Relaxed structures from a DFT study of Cu(acac)2 adsorbed on Cu(111)

They can include metastable forms and reference structures, such as a clean host or a free molecule. Learned potentials proposed many of the starting structures, and made any amorphous part.

A slab (C10Cu101H14O4), relaxed in rev-vdW-DF2 with the first 50 atoms held:
129
Lattice="12.7551 0 0 -6.3776 11.0463 0 0 0 25" pbc="T T F"
Cu 1.275 0.736 6
Cu 3.826 0.736 6
Cu 6.378 0.736 6
Cu 8.929 0.736 6
Cu 11.48 0.736 6
Cu 0 2.946 6
Cu 2.551 2.946 6
Cu 5.102 2.946 6
Cu 7.653 2.946 6
Cu 10.204 2.946 6
Cu -1.276 5.155 6
Cu 1.275 5.155 6
Cu 3.826 5.155 6
Cu 6.378 5.155 6
Cu 8.929 5.155 6
Cu -2.551 7.364 6
Cu 0 7.364 6
Cu 2.551 7.364 6
Cu 5.102 7.364 6
Cu 7.653 7.364 6
Cu -3.827 9.573 6
Cu -1.276 9.573 6
Cu 1.275 9.573 6
Cu 3.826 9.573 6
Cu 6.378 9.573 6
Cu 0 0 8.083
Cu 2.551 0 8.083
Cu 5.102 0 8.083
Cu 7.653 0 8.083
Cu 10.204 0 8.083
Cu -1.276 2.209 8.083
Cu 1.276 2.209 8.083
Cu 3.826 2.209 8.083
Cu 6.378 2.209 8.083
Cu 8.929 2.209 8.083
Cu -2.551 4.418 8.083
Cu 0 4.418 8.083
Cu 2.551 4.418 8.083
Cu 5.102 4.418 8.083
Cu 7.653 4.418 8.083
Cu -3.827 6.628 8.083
Cu -1.276 6.628 8.083
Cu 1.275 6.628 8.083
Cu 3.826 6.628 8.083
Cu 6.378 6.628 8.083
Cu -5.102 8.837 8.083
Cu -2.551 8.837 8.083
Cu 0 8.837 8.083
Cu 2.551 8.837 8.083
Cu 5.102 8.837 8.083
Cu 2.544 1.474 10.147
Cu 10.198 1.481 10.133
Cu 3.827 3.683 10.15
Cu 8.926 3.686 10.13
Cu -2.558 5.889 10.139
Cu -0.012 5.892 10.139
Cu 2.545 5.894 10.138
Cu 5.096 5.896 10.143
Cu 7.649 5.891 10.142
Cu -3.833 8.098 10.143
Cu -1.281 8.098 10.137
Cu 1.269 8.104 10.142
Cu 3.824 8.102 10.146
Cu 6.376 8.099 10.142
Cu -2.554 10.311 10.139
Cu 2.548 10.311 10.144
Cu 5.102 10.31 10.136
Cu 0.013 1.495 10.21
Cu 5.119 1.476 10.203
Cu 7.631 1.46 10.175
Cu -1.261 3.672 10.182
Cu 1.252 3.678 10.173
Cu 6.357 3.679 10.162
Cu -5.105 10.325 10.165
Cu -0.002 10.333 10.18
Cu 3.815 0.706 12.174
Cu 8.935 0.731 12.199
Cu 11.448 0.728 12.164
Cu 10.173 2.949 12.195
Cu 2.538 2.968 12.168
Cu 7.654 2.96 12.161
Cu -1.301 5.181 12.202
Cu 1.262 5.188 12.176
Cu 3.808 5.192 12.199
Cu 6.369 5.179 12.193
Cu 8.918 5.161 12.205
Cu -2.563 7.358 12.21
Cu -0.01 7.37 12.201
Cu 2.544 7.375 12.212
Cu 5.095 7.373 12.215
Cu 7.642 7.362 12.214
Cu -3.829 9.539 12.205
Cu -1.287 9.548 12.177
Cu 1.288 9.557 12.202
Cu 3.82 9.57 12.211
Cu 6.363 9.561 12.19
Cu 1.3 0.711 12.265
Cu 5.061 2.98 12.263
Cu 6.393 0.702 12.404
Cu -0.037 2.986 12.407
Cu 3.173 1.843 14.361
O 1.401 0.935 14.547
O 4.948 2.751 14.536
C 6.286 0.768 14.705
C 0.065 2.92 14.708
C 0.283 1.514 14.803
C 6.066 2.173 14.795
H 7.306 0.445 14.934
H -0.955 3.243 14.937
H 7.078 4.076 14.892
H 5.647 10.66 14.901
H 10.942 1.039 15.107
H 8.162 2.652 15.103
C 1.094 3.863 15.117
H -0.32 5.521 15.095
H 0.294 9.212 15.086
C -1.12 10.87 15.113
O 4.039 0.092 15.206
O 2.313 3.596 15.206
C 11.939 0.626 15.319
C 7.164 3.064 15.312
H 1.404 5.976 15.346
H -1.43 8.756 15.329
C 0.63 5.23 15.567
C -0.657 9.501 15.557
H 12.054 0.552 16.415
H 7.045 3.14 16.407
H 0.482 5.205 16.66
H -0.513 9.52 16.651

A slab (C10Cu101H14O4), relaxed in rev-vdW-DF2 with the first 50 atoms held:
129
Lattice="12.7551 0 0 -6.3776 11.0463 0 0 0 25" pbc="T T F"
Cu 1.275 0.736 6
Cu 3.826 0.736 6
Cu 6.378 0.736 6
Cu 8.929 0.736 6
Cu 11.48 0.736 6
Cu 0 2.946 6
Cu 2.551 2.946 6
Cu 5.102 2.946 6
Cu 7.653 2.946 6
Cu 10.204 2.946 6
Cu -1.276 5.155 6
Cu 1.275 5.155 6
Cu 3.826 5.155 6
Cu 6.378 5.155 6
Cu 8.929 5.155 6
Cu -2.551 7.364 6
Cu 0 7.364 6
Cu 2.551 7.364 6
Cu 5.102 7.364 6
Cu 7.653 7.364 6
Cu -3.827 9.573 6
Cu -1.276 9.573 6
Cu 1.275 9.573 6
Cu 3.826 9.573 6
Cu 6.378 9.573 6
Cu 0 0 8.083
Cu 2.551 0 8.083
Cu 5.102 0 8.083
Cu 7.653 0 8.083
Cu 10.204 0 8.083
Cu -1.276 2.209 8.083
Cu 1.276 2.209 8.083
Cu 3.826 2.209 8.083
Cu 6.378 2.209 8.083
Cu 8.929 2.209 8.083
Cu -2.551 4.418 8.083
Cu 0 4.418 8.083
Cu 2.551 4.418 8.083
Cu 5.102 4.418 8.083
Cu 7.653 4.418 8.083
Cu -3.827 6.628 8.083
Cu -1.276 6.628 8.083
Cu 1.275 6.628 8.083
Cu 3.826 6.628 8.083
Cu 6.378 6.628 8.083
Cu -5.102 8.837 8.083
Cu -2.551 8.837 8.083
Cu 0 8.837 8.083
Cu 2.551 8.837 8.083
Cu 5.102 8.837 8.083
Cu 0.001 1.478 10.137
Cu 2.549 1.477 10.146
Cu 5.098 1.476 10.137
Cu 1.271 3.686 10.146
Cu 3.823 3.687 10.147
Cu -2.553 5.89 10.139
Cu -0.004 5.889 10.146
Cu 5.099 5.891 10.149
Cu 7.652 5.891 10.142
Cu -1.276 8.098 10.141
Cu 1.278 8.098 10.138
Cu 3.821 8.099 10.14
Cu 6.38 8.095 10.15
Cu 0.002 10.312 10.133
Cu 5.099 10.309 10.131
Cu 7.661 1.476 10.165
Cu 10.195 1.477 10.171
Cu -1.295 3.676 10.181
Cu 6.381 3.682 10.159
Cu 8.928 3.67 10.172
Cu 2.548 5.891 10.151
Cu -3.829 8.127 10.191
Cu -5.081 10.302 10.184
Cu -2.573 10.303 10.179
Cu 2.549 10.328 10.168
Cu 6.342 0.725 12.185
Cu 11.519 0.715 12.17
Cu 1.275 0.761 12.2
Cu 3.824 0.764 12.195
Cu 0.012 2.951 12.222
Cu 2.546 2.958 12.215
Cu 5.079 2.952 12.219
Cu 7.585 2.964 12.218
Cu -1.266 5.172 12.218
Cu 1.274 5.159 12.217
Cu 3.818 5.159 12.218
Cu 6.358 5.167 12.218
Cu 8.923 5.154 12.183
Cu -2.526 7.365 12.19
Cu 0.012 7.363 12.204
Cu 2.547 7.363 12.215
Cu 5.086 7.362 12.207
Cu 7.634 7.356 12.211
Cu -1.262 9.575 12.169
Cu 1.263 9.551 12.2
Cu 3.833 9.553 12.2
Cu 6.365 9.569 12.179
Cu 8.912 0.667 12.252
Cu 10.247 2.97 12.268
Cu -3.822 9.604 12.439
O 9.12 1.992 13.813
Cu -3.773 6.596 14.2
O 9.069 4.676 14.724
C -3.777 9.704 14.715
H -3.786 10.787 14.876
H 3.664 10.808 14.91
O -2.33 7.82 15.047
O 7.565 7.794 15.045
C -2.522 9.066 15.05
C 9.319 1.767 15.087
C -5.015 9.045 15.06
H -6.144 10.903 15.113
H -1.426 10.945 15.061
H 1.936 10.938 15.248
H 5.642 9.4 15.34
H -0.426 9.466 15.309
C 9.297 0.325 15.5
C -1.39 9.947 15.524
C 6.597 9.896 15.557
C 9.476 4.169 15.817
C 9.548 2.766 16.026
H 9.492 0.189 16.571
H -2.039 5.717 16.602
H -1.478 10.075 16.616
H 6.69 10.005 16.651
C -2.889 5.099 16.933
H 9.783 2.434 17.037
H 9.036 5.794 17.138
H -2.618 4.568 17.853

A slab (C10Cu101H14O4), relaxed in rev-vdW-DF2 with the first 50 atoms held:
129
Lattice="12.7551 0 0 -6.3776 11.0463 0 0 0 25" pbc="T T F"
Cu 1.275 0.736 6
Cu 3.826 0.736 6
Cu 6.378 0.736 6
Cu 8.929 0.736 6
Cu 11.48 0.736 6
Cu 0 2.946 6
Cu 2.551 2.946 6
Cu 5.102 2.946 6
Cu 7.653 2.946 6
Cu 10.204 2.946 6
Cu -1.276 5.155 6
Cu 1.275 5.155 6
Cu 3.826 5.155 6
Cu 6.378 5.155 6
Cu 8.929 5.155 6
Cu -2.551 7.364 6
Cu 0 7.364 6
Cu 2.551 7.364 6
Cu 5.102 7.364 6
Cu 7.653 7.364 6
Cu -3.827 9.573 6
Cu -1.276 9.573 6
Cu 1.275 9.573 6
Cu 3.826 9.573 6
Cu 6.378 9.573 6
Cu 0 0 8.083
Cu 2.551 0 8.083
Cu 5.102 0 8.083
Cu 7.653 0 8.083
Cu 10.204 0 8.083
Cu -1.276 2.209 8.083
Cu 1.276 2.209 8.083
Cu 3.826 2.209 8.083
Cu 6.378 2.209 8.083
Cu 8.929 2.209 8.083
Cu -2.551 4.418 8.083
Cu 0 4.418 8.083
Cu 2.551 4.418 8.083
Cu 5.102 4.418 8.083
Cu 7.653 4.418 8.083
Cu -3.827 6.628 8.083
Cu -1.276 6.628 8.083
Cu 1.275 6.628 8.083
Cu 3.826 6.628 8.083
Cu 6.378 6.628 8.083
Cu -5.102 8.837 8.083
Cu -2.551 8.837 8.083
Cu 0 8.837 8.083
Cu 2.551 8.837 8.083
Cu 5.102 8.837 8.083
Cu 0.001 1.472 10.14
Cu 2.555 1.469 10.139
Cu 5.099 1.477 10.145
Cu 7.645 1.475 10.138
Cu 1.277 3.683 10.14
Cu -2.562 5.892 10.142
Cu -0.001 5.894 10.132
Cu -3.829 8.102 10.133
Cu -1.282 8.105 10.14
Cu 1.267 8.104 10.129
Cu -5.1 10.307 10.139
Cu -2.551 10.31 10.145
Cu -0.007 10.31 10.144
Cu 2.546 10.308 10.129
Cu 5.098 10.312 10.138
Cu 10.203 1.496 10.18
Cu -1.296 3.67 10.178
Cu 3.829 3.704 10.181
Cu 6.371 3.696 10.154
Cu 8.949 3.668 10.19
Cu 2.563 5.886 10.163
Cu 7.635 5.882 10.152
Cu 3.84 8.095 10.16
Cu 6.354 8.093 10.173
Cu 5.09 5.904 10.253
Cu 2.514 7.404 12.147
Cu 1.277 0.731 12.213
Cu 3.822 0.725 12.212
Cu 6.364 0.716 12.207
Cu 8.911 0.72 12.168
Cu 11.493 0.726 12.191
Cu 0.015 2.935 12.188
Cu 2.533 2.907 12.195
Cu 5.1 2.911 12.209
Cu 7.639 2.911 12.188
Cu 1.234 5.149 12.181
Cu -1.276 5.176 12.172
Cu 8.936 5.17 12.202
Cu -2.55 7.378 12.201
Cu -0.015 7.375 12.197
Cu 7.669 7.386 12.162
Cu -3.825 9.579 12.207
Cu -1.284 9.571 12.217
Cu 1.258 9.577 12.205
Cu 3.809 9.61 12.19
Cu 6.39 9.607 12.199
Cu 3.795 5.112 12.306
Cu 6.384 5.131 12.263
Cu 10.233 2.928 12.438
Cu 5.088 7.453 12.356
Cu 7.769 4.272 14.254
O 3.283 5.508 14.253
O 6.134 5.364 14.553
C 10.469 2.806 14.722
C 3.518 6.655 14.736
C 4.795 7.322 14.658
H 11.416 2.274 14.848
C 6.035 6.621 14.787
H 8.145 7.082 14.784
H -0.052 4.256 15.045
H 4.809 8.345 15.041
H 10.407 0.157 15.082
C 9.302 2.028 15.063
O 8.119 2.47 15.069
C -2.23 4.207 15.075
O 9.526 4.976 15.106
H 1.435 7.057 15.103
H 8.623 0.001 15.285
H -0.86 5.845 15.304
C 7.228 7.359 15.329
H 7.096 8.448 15.306
C 9.507 0.605 15.529
C -0.901 4.769 15.52
C 2.416 7.33 15.516
H 2.526 8.422 15.529
H 7.382 7.036 16.374
H 9.632 0.61 16.625
H -0.813 4.632 16.611
H 2.461 6.97 16.559

A slab (C10Cu101H14O4), relaxed in rev-vdW-DF2 with the first 50 atoms held:
129
Lattice="12.7551 0 0 -6.3776 11.0463 0 0 0 25" pbc="T T F"
Cu 1.275 0.736 6
Cu 3.826 0.736 6
Cu 6.378 0.736 6
Cu 8.929 0.736 6
Cu 11.48 0.736 6
Cu 0 2.946 6
Cu 2.551 2.946 6
Cu 5.102 2.946 6
Cu 7.653 2.946 6
Cu 10.204 2.946 6
Cu -1.276 5.155 6
Cu 1.275 5.155 6
Cu 3.826 5.155 6
Cu 6.378 5.155 6
Cu 8.929 5.155 6
Cu -2.551 7.364 6
Cu 0 7.364 6
Cu 2.551 7.364 6
Cu 5.102 7.364 6
Cu 7.653 7.364 6
Cu -3.827 9.573 6
Cu -1.276 9.573 6
Cu 1.275 9.573 6
Cu 3.826 9.573 6
Cu 6.378 9.573 6
Cu 0 0 8.083
Cu 2.551 0 8.083
Cu 5.102 0 8.083
Cu 7.653 0 8.083
Cu 10.204 0 8.083
Cu -1.276 2.209 8.083
Cu 1.276 2.209 8.083
Cu 3.826 2.209 8.083
Cu 6.378 2.209 8.083
Cu 8.929 2.209 8.083
Cu -2.551 4.418 8.083
Cu 0 4.418 8.083
Cu 2.551 4.418 8.083
Cu 5.102 4.418 8.083
Cu 7.653 4.418 8.083
Cu -3.827 6.628 8.083
Cu -1.276 6.628 8.083
Cu 1.275 6.628 8.083
Cu 3.826 6.628 8.083
Cu 6.378 6.628 8.083
Cu -5.102 8.837 8.083
Cu -2.551 8.837 8.083
Cu 0 8.837 8.083
Cu 2.551 8.837 8.083
Cu 5.102 8.837 8.083
Cu 0.007 1.471 10.146
Cu 10.208 1.476 10.136
Cu -1.269 3.684 10.139
Cu 1.284 3.681 10.143
Cu 3.827 3.685 10.145
Cu -0.001 5.882 10.131
Cu 5.09 5.896 10.132
Cu -3.83 8.105 10.144
Cu -1.279 8.105 10.136
Cu 1.282 8.079 10.147
Cu 6.367 8.102 10.137
Cu -5.104 10.311 10.148
Cu -0.014 10.318 10.125
Cu 2.552 10.312 10.127
Cu 2.555 1.474 10.152
Cu 5.109 1.469 10.165
Cu 7.646 1.497 10.178
Cu 6.391 3.674 10.173
Cu 8.922 3.684 10.193
Cu -2.572 5.881 10.179
Cu 2.548 5.915 10.187
Cu 7.661 5.884 10.164
Cu 3.79 8.105 10.206
Cu -2.555 10.313 10.153
Cu 5.089 10.305 10.16
Cu 1.248 9.546 12.099
Cu 1.286 0.736 12.217
Cu 3.828 0.735 12.224
Cu 8.961 0.749 12.163
Cu 11.51 0.742 12.211
Cu 0.023 2.942 12.216
Cu 2.555 2.943 12.218
Cu 5.088 2.937 12.214
Cu 10.27 2.925 12.177
Cu -1.262 5.149 12.2
Cu 1.264 5.134 12.202
Cu 3.817 5.148 12.214
Cu 6.321 5.183 12.163
Cu -0.029 7.34 12.159
Cu -2.554 7.388 12.205
Cu 5.092 7.371 12.188
Cu 7.639 7.394 12.193
Cu -3.831 9.581 12.22
Cu -1.286 9.573 12.21
Cu 3.814 9.614 12.249
Cu 6.375 9.579 12.204
Cu 6.381 0.706 12.255
Cu 7.643 2.917 12.311
Cu 8.954 5.211 12.296
Cu 2.511 7.349 12.424
O 8.319 4.134 13.922
Cu 1.556 10.749 14.165
H 7.452 6.533 14.732
C 2.279 7.604 14.724
O 7.829 1.548 14.829
O 3.322 9.764 14.755
C 3.382 8.508 14.921
H 2.493 6.559 14.968
C 0.931 8.019 15.036
O 0.507 9.208 14.993
C 7.755 4.436 15.058
H 0.213 5.969 15.148
H 4.818 6.889 15.14
H 5.527 8.546 15.095
H -1.055 7.239 15.282
C 4.68 7.938 15.44
C 7.886 5.864 15.499
C -0.024 6.966 15.545
H 5.245 0.925 15.559
C 7.001 2.115 15.611
H 8.956 6.124 15.566
C 7.039 3.518 15.825
C 5.973 1.275 16.314
H 7.404 6.053 16.466
H 4.656 7.979 16.543
H 0.05 6.924 16.645
H 6.439 0.374 16.739
H 6.477 3.912 16.672
H 5.433 1.827 17.092
